Relaxed structures: Fm-3m NaCl(110) on P3121 BeF2(10-11)

4 cells of NaCl(110) on 3 of BeF2(10-11), with [1-1-2] along [2-1-1-3]; the film is strained by +1.8% and +1.0% in the plane and −0.9% along its normal. The learned potential PET-MAD placed the film on the substrate, for up to three pairs of terminations. DFT then relaxed up to 6 Å on each side of the interface, with the rest of the substrate held and the rest of the film rigid, and the same atoms of each slab alone.

The interface (54 Be, 40 Cl, 108 F and 40 Na atoms), relaxed in r2SCAN+rVV10:
242
Lattice="2.3064 6.473 0 -11.532 6.473 0 0 0 51.2" pbc="T T F"
F -10.318 8.039 6.891
F -5.706 8.039 6.891
F -1.093 8.039 6.891
F -5.177 3.282 7.659
F -0.564 3.282 7.659
F -7.483 9.755 7.659
Be 0.357 2.03 7.942
F -7.184 4.867 7.94
F -2.571 4.867 7.94
Be -6.562 8.503 7.942
Be -1.949 8.503 7.942
F -9.49 11.34 7.94
Be -8.097 6.015 8.213
Be -3.484 6.015 8.213
Be 1.129 6.015 8.213
F -0.716 0.902 8.444
F -9.521 5.681 8.387
F -4.908 5.681 8.387
F -0.296 5.681 8.387
F -7.635 7.375 8.444
F -3.023 7.375 8.444
Be -5.792 4.388 8.467
Be -1.179 4.388 8.467
Be -8.098 10.861 8.467
F -3.517 2.358 9.316
F -10.436 8.831 9.316
F -5.823 8.831 9.316
F -5.893 4.051 9.976
F -1.28 4.051 9.976
F -8.199 10.524 9.976
Be -3.542 1.998 10.797
F -7.612 5.654 10.826
F -2.999 5.654 10.826
F 1.613 5.654 10.826
Be -10.461 8.471 10.797
Be -5.848 8.471 10.797
F -9.568 7.222 11.073
F -4.956 7.222 11.073
F -0.343 7.222 11.073
Be -6.741 4.405 11.211
Be -2.128 4.405 11.211
Be -9.048 10.878 11.211
F -0.344 1.658 11.315
F -7.263 8.131 11.315
F -2.65 8.131 11.315
F -3.043 3.231 11.596
Be -8.152 6.911 11.59
Be -3.539 6.911 11.59
Be 1.074 6.911 11.59
F -9.963 9.704 11.596
F -5.35 9.704 11.596
F -5.837 4.709 12.421
F -1.224 4.709 12.421
F -8.143 11.182 12.421
F -8.143 6.597 13.104
F -3.531 6.597 13.104
F 1.082 6.597 13.104
Be -5.864 4.422 13.944
Be -1.252 4.422 13.944
Be -8.171 10.895 13.944
F -9.928 8.104 13.998
F -5.315 8.104 13.998
F -0.702 8.104 13.998
F -4.993 3.175 14.244
F -0.38 3.175 14.244
F -7.299 9.648 14.244
Be -9.029 6.886 14.334
Be -4.416 6.886 14.334
Be 0.197 6.886 14.334
F -7.299 4.124 14.425
F -2.687 4.124 14.425
F -9.606 10.597 14.425
Be -3.558 2.876 14.724
F -9.928 5.668 14.671
F -5.315 5.668 14.671
F -0.702 5.668 14.671
Be -10.477 9.349 14.724
Be -5.864 9.349 14.724
F -1.224 0.702 15.564
F -8.143 7.175 15.564
F -3.531 7.175 15.564
F -3.531 2.589 16.248
F -10.45 9.062 16.248
F -5.837 9.062 16.248
F -5.315 4.096 17.141
F -0.702 4.096 17.141
Be -8.171 6.888 17.088
Be -3.558 6.888 17.088
Be 1.055 6.888 17.088
F -7.621 10.569 17.141
F -7.299 5.64 17.387
F -2.687 5.64 17.387
F 1.926 5.64 17.387
Be -4.416 2.878 17.477
Be 0.197 2.878 17.477
Be -6.723 9.351 17.477
F -9.606 6.589 17.568
F -4.993 6.589 17.568
F -0.38 6.589 17.568
F -0.702 1.66 17.814
F -7.621 8.133 17.814
F -3.008 8.133 17.814
Be -5.864 5.342 17.868
Be -1.252 5.342 17.868
Be -8.171 11.815 17.868
F -3.531 3.167 18.707
F 1.082 3.167 18.707
F -5.837 9.64 18.707
F -5.837 5.054 19.391
F -1.224 5.054 19.391
F -8.143 11.528 19.391
Be -3.527 2.748 20.188
F -3.105 6.438 20.246
F -7.699 6.58 20.222
Be -10.472 9.357 20.243
Be -5.861 9.375 20.233
F 1.715 6.564 20.4
F -2.6 1.568 20.467
F -4.995 8.116 20.49
Be -2.112 5.326 20.601
Be -6.771 5.407 20.594
F -9.619 8.12 20.59
F -2.645 8.93 20.642
F -0.383 2.599 20.728
F -7.303 9.078 20.669
Be -8.959 11.775 20.681
Be -3.595 7.733 20.981
Be -8.163 7.832 21.035
F -9.92 10.597 20.95
F -5.276 10.61 20.962
Be -1.18 1.318 21.099
F -3.011 4.015 21.096
F -1.184 5.625 21.756
F -5.946 5.879 21.813
F -8.056 11.938 21.905
F -3.524 7.434 22.459
F -8.021 7.587 22.534
F -1.191 1.082 22.63
Be -3.437 3.708 22.948
F -3.273 2.23 22.993
F -4.825 4.195 23.123
F 0.037 3.979 23.246
Be -0.999 5.101 23.214
Be -5.718 5.469 23.283
Be -7.974 11.771 23.46
F -2.393 4.544 23.62
F -5.146 9.006 23.647
Be 0.02 7.729 23.764
F -7.056 10.569 23.789
Be -4.095 7.86 23.881
F -7.006 5.015 24.005
F -0.622 6.322 24.028
F -9.706 6.573 24.032
Be -8.658 7.715 23.978
F -9.502 9.046 23.973
F -5.022 6.539 24.149
F -9.391 11.535 24.071
Be 1.191 3.809 24.294
Be -5.654 10.262 24.367
F -2.996 8.317 24.736
F -1.931 1.743 25.113
F -7.62 7.676 25.054
Cl 0.404 3.899 26.115
Na -6.245 6.158 26.243
Na 1.277 6.43 26.27
Cl -5.675 10.16 26.4
Na -1.679 8.31 26.55
Na -8.215 8.797 26.906
Cl -3.673 6.561 27.007
Cl -10.169 6.98 27.009
Cl 0.018 7.033 28.573
Cl -4.556 3.545 28.66
Cl -6.898 7.035 28.71
Na -4.508 8.471 28.74
Na 0.241 2.147 28.787
Na -2.32 5.293 28.82
Na -9.147 5.384 28.838
Cl -9.035 10.252 28.929
Cl -1.053 3.722 30.627
Na -5.651 5.304 30.598
Cl -5.625 10.186 30.645
Na -3.391 2.082 30.66
Na 1.243 5.41 30.66
Cl -3.378 6.922 30.754
Cl -10.286 6.986 30.771
Na -7.96 8.584 30.76
Na 0.1 2.105 32.655
Cl -4.513 3.723 32.655
Na -9.126 5.341 32.655
Na -2.207 5.341 32.655
Cl -6.82 6.96 32.655
Cl 0.1 6.96 32.655
Na -4.513 8.578 32.655
Cl -9.126 10.196 32.655
Na -3.36 2.105 34.6
Cl -1.054 3.723 34.6
Na -5.666 5.341 34.6
Na 1.253 5.341 34.6
Cl -10.279 6.959 34.6
Cl -3.36 6.96 34.6
Na -7.973 8.578 34.6
Cl -5.666 10.196 34.6
Na 0.1 2.105 36.544
Cl -4.513 3.723 36.544
Na -9.126 5.341 36.544
Na -2.207 5.341 36.544
Cl -6.82 6.96 36.544
Cl 0.1 6.96 36.544
Na -4.513 8.578 36.544
Cl -9.126 10.196 36.544
Na -3.36 2.105 38.489
Cl -1.054 3.723 38.489
Na -5.666 5.341 38.489
Na 1.253 5.341 38.489
Cl -10.279 6.959 38.489
Cl -3.36 6.96 38.489
Na -7.973 8.578 38.489
Cl -5.666 10.196 38.489
Na 0.097 2.106 40.403
Cl -4.511 3.724 40.447
Na -9.128 5.343 40.403
Na -2.209 5.343 40.403
Cl -6.817 6.961 40.447
Cl 0.102 6.961 40.447
Na -4.515 8.579 40.403
Cl -9.123 10.197 40.447
Cl -1.05 3.728 42.361
Cl -10.275 6.964 42.361
Cl -3.356 6.964 42.361
Cl -5.662 10.201 42.361
Na -3.352 2.111 42.452
Na -5.658 5.347 42.452
Na 1.261 5.347 42.452
Na -7.965 8.584 42.452
Na 0.105 2.111 44.146
Na -9.121 5.347 44.146
Na -2.201 5.347 44.146
Na -4.508 8.584 44.146
Cl -4.506 3.726 44.337
Cl -6.812 6.963 44.337
Cl 0.107 6.963 44.337
Cl -9.119 10.199 44.337

The strained slab of Fm-3m NaCl(110) alone (40 Cl and 40 Na atoms), relaxed in r2SCAN+rVV10:
80
Lattice="2.3064 6.473 0 -11.532 6.473 0 0 0 30.72" pbc="T T F"
Cl -1.019 3.726 6.595
Cl -10.245 6.962 6.593
Cl -3.324 6.958 6.596
Cl -5.63 10.198 6.593
Na -3.336 2.103 6.785
Na -5.636 5.342 6.783
Na 1.276 5.34 6.783
Na -7.941 8.582 6.783
Na 0.134 2.11 8.473
Na -9.094 5.348 8.47
Na -2.174 5.343 8.477
Na -4.481 8.581 8.475
Cl -4.482 3.726 8.574
Cl -6.787 6.963 8.572
Cl 0.131 6.962 8.574
Cl -9.093 10.2 8.573
Na -3.33 2.103 10.533
Cl -1.021 3.723 10.49
Na -5.638 5.339 10.532
Na 1.284 5.342 10.531
Cl -10.244 6.961 10.489
Cl -3.329 6.961 10.491
Na -7.942 8.578 10.531
Cl -5.635 10.196 10.49
Na 0.132 2.104 12.445
Cl -4.481 3.722 12.445
Na -9.094 5.341 12.445
Na -2.175 5.341 12.445
Cl -6.788 6.959 12.445
Cl 0.132 6.959 12.445
Na -4.481 8.577 12.445
Cl -9.094 10.195 12.445
Na -3.328 2.104 14.389
Cl -1.022 3.722 14.389
Na -5.634 5.341 14.389
Na 1.285 5.341 14.389
Cl -10.247 6.959 14.389
Cl -3.328 6.959 14.389
Na -7.941 8.577 14.389
Cl -5.634 10.195 14.389
Na 0.132 2.104 16.334
Cl -4.481 3.722 16.334
Na -9.094 5.341 16.334
Na -2.175 5.341 16.334
Cl -6.788 6.959 16.334
Cl 0.132 6.959 16.334
Na -4.481 8.577 16.334
Cl -9.094 10.195 16.334
Na -3.328 2.104 18.278
Cl -1.022 3.722 18.278
Na -5.634 5.341 18.278
Na 1.285 5.341 18.278
Cl -10.247 6.959 18.278
Cl -3.328 6.959 18.278
Na -7.941 8.577 18.278
Cl -5.634 10.195 18.278
Na 0.129 2.106 20.192
Cl -4.479 3.723 20.236
Na -9.096 5.342 20.192
Na -2.177 5.342 20.192
Cl -6.785 6.96 20.236
Cl 0.134 6.96 20.236
Na -4.483 8.579 20.192
Cl -9.091 10.197 20.236
Na -3.32 2.11 22.242
Cl -1.018 3.727 22.15
Na -5.626 5.346 22.242
Na 1.293 5.346 22.242
Cl -10.243 6.963 22.15
Cl -3.324 6.963 22.15
Na -7.933 8.583 22.242
Cl -5.63 10.2 22.15
Na 0.137 2.11 23.936
Na -9.089 5.347 23.936
Na -2.169 5.347 23.936
Na -4.476 8.583 23.936
Cl -4.474 3.726 24.127
Cl -6.78 6.962 24.127
Cl 0.139 6.962 24.127
Cl -9.087 10.199 24.127
